Relaxed surfaces of CeSi (Pnma)

Miller indices refer to the conventional cell with roughly a = 8.3 Å, b = 3.9 Å, c = 6.0 Å. A slab's termination, or an adsorbate's site, needn't be the most stable one. Unless it was free, the lattice is the bulk crystal's, which may come from another functional.

A (210) slab (12 Ce and 12 Si atoms, net moment 4.7 μB), relaxed in r2SCAN:
24
Lattice="5.9621 0 0 0 11.4613 0 0 0 22.3541" pbc="T T F"
Si 5.277 5.355 7.918
Si 3.666 11.086 7.918
Ce 3.721 2.695 8.033
Ce 5.223 8.426 8.033
Ce 0.685 0.419 8.601
Ce 2.296 6.15 8.601
Si 0.629 3.515 8.822
Si 2.352 9.246 8.822
Si 5.25 2.515 10.694
Si 3.693 8.245 10.694
Ce 5.266 5.602 10.905
Ce 3.677 11.333 10.905
Ce 2.285 3.372 11.449
Ce 0.696 9.102 11.449
Si 0.712 0.728 11.66
Si 2.269 6.459 11.66
Si 3.61 5.459 13.532
Si 5.333 11.189 13.532
Ce 5.277 2.824 13.753
Ce 3.666 8.555 13.753
Ce 2.242 0.548 14.321
Ce 0.74 6.279 14.321
Si 2.296 3.619 14.436
Si 0.685 9.35 14.436

A (210) slab with H added as an adsorbate (24 Ce, 1 H and 24 Si atoms, net moment 8.1 μB), relaxed in r2SCAN with the first 24 atoms held:
49
Lattice="-11.9242 0 0 -5.9621 -11.4613 0 0 0 22.3541" pbc="T T F"
Si -12.609 -6.106 6.668
Si -6.647 -6.106 6.668
Si -8.258 -0.376 6.668
Si -2.296 -0.376 6.668
Ce -14.166 -8.766 6.783
Ce -8.204 -8.766 6.783
Ce -12.664 -3.036 6.783
Ce -6.702 -3.036 6.783
Ce -17.202 -11.042 7.351
Ce -11.24 -11.042 7.351
Ce -9.628 -5.312 7.351
Ce -3.666 -5.312 7.351
Si -11.296 -7.946 7.572
Si -5.333 -7.946 7.572
Si -9.572 -2.216 7.572
Si -3.61 -2.216 7.572
Si -12.636 -8.946 9.444
Si -6.674 -8.946 9.444
Si -8.231 -3.216 9.444
Si -2.269 -3.216 9.444
Ce -12.62 -5.859 9.655
Ce -6.658 -5.859 9.655
Ce -8.247 -0.128 9.655
Ce -2.285 -0.128 9.655
Ce -15.601 -8.092 10.208
Ce -9.644 -8.088 10.218
Ce -11.231 -2.356 10.199
Ce -5.264 -2.37 10.176
Si -17.182 -10.735 10.417
Si -11.217 -10.736 10.414
Si -9.648 -4.993 10.409
Si -3.683 -5.007 10.416
Si -6.611 -0.344 12.208
Si -14.271 -6.007 12.295
Si -8.295 -5.978 12.253
Si -0.629 -0.268 12.302
Ce -6.655 -8.635 12.508
Ce -8.264 -2.901 12.497
Ce -2.308 -2.905 12.502
Ce -12.599 -8.71 12.625
Ce -15.656 -10.923 13.081
Ce -11.185 -5.165 13.065
Ce -5.225 -5.191 13.072
Ce -9.829 -10.847 13.21
Si -15.602 -7.842 13.19
Si -9.587 -7.765 13.203
Si -11.249 -2.108 13.19
Si -5.287 -2.134 13.161
H -11.507 -9.822 14.221

A (210) slab with H added as an adsorbate (24 Ce, 1 H and 24 Si atoms, net moment 12.4 μB), relaxed in r2SCAN with the first 24 atoms held:
49
Lattice="-11.9242 0 0 -5.9621 -11.4613 0 0 0 22.3541" pbc="T T F"
Si -12.609 -6.106 6.668
Si -6.647 -6.106 6.668
Si -8.258 -0.376 6.668
Si -2.296 -0.376 6.668
Ce -14.166 -8.766 6.783
Ce -8.204 -8.766 6.783
Ce -12.664 -3.036 6.783
Ce -6.702 -3.036 6.783
Ce -17.202 -11.042 7.351
Ce -11.24 -11.042 7.351
Ce -9.628 -5.312 7.351
Ce -3.666 -5.312 7.351
Si -11.296 -7.946 7.572
Si -5.333 -7.946 7.572
Si -9.572 -2.216 7.572
Si -3.61 -2.216 7.572
Si -12.636 -8.946 9.444
Si -6.674 -8.946 9.444
Si -8.231 -3.216 9.444
Si -2.269 -3.216 9.444
Ce -12.62 -5.859 9.655
Ce -6.658 -5.859 9.655
Ce -8.247 -0.128 9.655
Ce -2.285 -0.128 9.655
Ce -15.605 -8.083 10.202
Ce -9.642 -8.079 10.203
Ce -5.274 -2.361 10.155
Ce -11.235 -2.34 10.193
Si -17.167 -10.728 10.408
Si -11.208 -10.734 10.434
Si -9.648 -4.994 10.415
Si -3.683 -4.997 10.402
Si -14.291 -5.995 12.276
Si -8.317 -5.986 12.284
Si -0.624 -0.268 12.285
Si -6.609 -0.236 12.293
Ce -12.609 -8.6 12.5
Ce -6.644 -8.62 12.499
Ce -8.259 -2.882 12.494
Ce -2.264 -2.907 12.486
Ce -5.238 -5.143 13.048
Ce -15.651 -10.893 13.076
Ce -9.65 -10.852 13.082
Ce -11.195 -5.173 13.073
Si -5.152 -2.053 13.112
Si -15.618 -7.81 13.187
Si -9.629 -7.817 13.192
Si -11.22 -2.1 13.185
H -6.247 -2.967 13.91

A (210) slab with N added as an adsorbate (24 Ce, 1 N and 24 Si atoms, net moment 8.7 μB), relaxed in r2SCAN with the first 24 atoms held:
49
Lattice="-11.9242 0 0 -5.9621 -11.4613 0 0 0 22.3541" pbc="T T F"
Si -12.609 -6.106 6.668
Si -6.647 -6.106 6.668
Si -8.258 -0.376 6.668
Si -2.296 -0.376 6.668
Ce -14.166 -8.766 6.783
Ce -8.204 -8.766 6.783
Ce -12.664 -3.036 6.783
Ce -6.702 -3.036 6.783
Ce -17.202 -11.042 7.351
Ce -11.24 -11.042 7.351
Ce -9.628 -5.312 7.351
Ce -3.666 -5.312 7.351
Si -11.296 -7.946 7.572
Si -5.333 -7.946 7.572
Si -9.572 -2.216 7.572
Si -3.61 -2.216 7.572
Si -12.636 -8.946 9.444
Si -6.674 -8.946 9.444
Si -8.231 -3.216 9.444
Si -2.269 -3.216 9.444
Ce -12.62 -5.859 9.655
Ce -6.658 -5.859 9.655
Ce -8.247 -0.128 9.655
Ce -2.285 -0.128 9.655
Ce -15.606 -8.063 10.201
Ce -9.656 -8.075 10.19
Ce -11.209 -2.422 10.154
Ce -5.293 -2.363 10.184
Si -17.088 -10.751 10.33
Si -11.257 -10.727 10.418
Si -9.636 -5.024 10.415
Si -3.692 -4.97 10.422
Si -0.32 -0.367 12.19
Si -6.68 -0.302 12.247
Si -8.305 -6.037 12.291
Si -14.316 -5.937 12.296
N -7.959 -11.384 12.393
Ce -2.307 -2.671 12.442
Ce -6.79 -8.906 12.468
Ce -12.686 -8.597 12.47
Ce -8.273 -2.93 12.494
Ce -15.564 -10.866 13.081
Ce -11.21 -5.202 13.057
Ce -5.262 -5.16 13.068
Ce -9.907 -10.83 13.204
Si -15.654 -7.808 13.18
Si -9.644 -7.822 13.202
Si -11.163 -2.18 13.208
Si -5.341 -2.12 13.179
